Relaxed crystal structures

BaCu6As2 (P4/mmm), relaxed in r2SCAN:
{"group": "P4/mmm", "cell": {"a": 4.159, "c": 8.801}, "sites": [["Ba", "1a", 0, 0, 0], ["Cu", "1b", 0, 0, 0.5], ["Cu", "1d", 0.5, 0.5, 0.5], ["Cu", "4i", 0, 0.5, 0.343], ["As", "2h", 0.5, 0.5, 0.2033]]}

BaAu6As2 (P4/mmm), relaxed in r2SCAN:
{"group": "P4/mmm", "cell": {"a": 4.444, "c": 9.562}, "sites": [["Ba", "1a", 0, 0, 0], ["Au", "1b", 0, 0, 0.5], ["Au", "1d", 0.5, 0.5, 0.5], ["Au", "4i", 0, 0.5, 0.3051], ["As", "2h", 0.5, 0.5, 0.1593]]}

BaAu7As (P4/nmm), relaxed in r2SCAN:
{"group": "P4/nmm", "origin": 2, "cell": {"a": 6.627, "c": 8.628}, "sites": [["Ba", "2a", 0.75, 0.25, 0], ["Au", "2b", 0.75, 0.25, 0.5], ["Au", "2c", 0.25, 0.25, 0.542], ["Au", "8j", 0.486, 0.486, 0.3111], ["Au", "2c", 0.25, 0.25, 0.8606], ["As", "2c", 0.25, 0.25, 0.1499]]}

BaAu7As (Pmmn), relaxed in r2SCAN:
{"group": "Pmmn", "origin": 2, "cell": {"a": 6.367, "b": 6.915, "c": 8.57}, "sites": [["Ba", "2a", 0.25, 0.25, 0.0229], ["Au", "2a", 0.25, 0.25, 0.4455], ["Au", "2b", 0.25, 0.75, 0.5418], ["Au", "2b", 0.25, 0.75, 0.8632], ["Au", "8g", 0.0159, 0.0376, 0.6879], ["As", "2b", 0.25, 0.75, 0.1558]]}

BaAu8As (Immm), relaxed in r2SCAN:
{"group": "Immm", "cell": {"a": 5.905, "b": 8.148, "c": 17.661}, "sites": [["Ba", "4j", 0.5, 0, 0.2842], ["Au", "2a", 0, 0, 0], ["Au", "2b", 0, 0.5, 0.5], ["Au", "4g", 0, 0.3366, 0], ["Au", "4h", 0, 0.1665, 0.5], ["Au", "16o", 0.2625, 0.19, 0.1225], ["Au", "4i", 0, 0, 0.358], ["As", "4i", 0, 0, 0.2016]]}

Ba2Au15As2 (R-3m), relaxed in r2SCAN:
{"group": "R-3m", "cell": {"a": 10.053, "c": 13.555}, "sites": [["Ba", "6c", 0, 0, 0.3339], ["As", "6c", 0, 0, 0.0876], ["Au", "9d", 0.5, 0, 0.5], ["Au", "18f", 0.3221, 0, 0], ["Au", "18h", 0.4966, 0.5034, 0.1625]]}

Ba2Au15As2 (C2/m), no spin, relaxed in r2SCAN:
{"group": "C2/m", "cell": {"a": 10.457, "b": 10.295, "c": 7.499, "beta": 97.84}, "sites": [["Ba", "4i", 0.3285, 0, 0.6641], ["As", "4i", -0.0424, 0, 0.1429], ["Au", "2c", 0, 0, 0.5], ["Au", "4e", 0.25, 0.25, 0], ["Au", "4g", 0, 0.328, 0], ["Au", "8j", 0.1432, 0.1586, 0.298], ["Au", "8j", 0.8999, 0.2688, 0.3557], ["Au", "4i", 0.3352, 0, 0.1539]]}
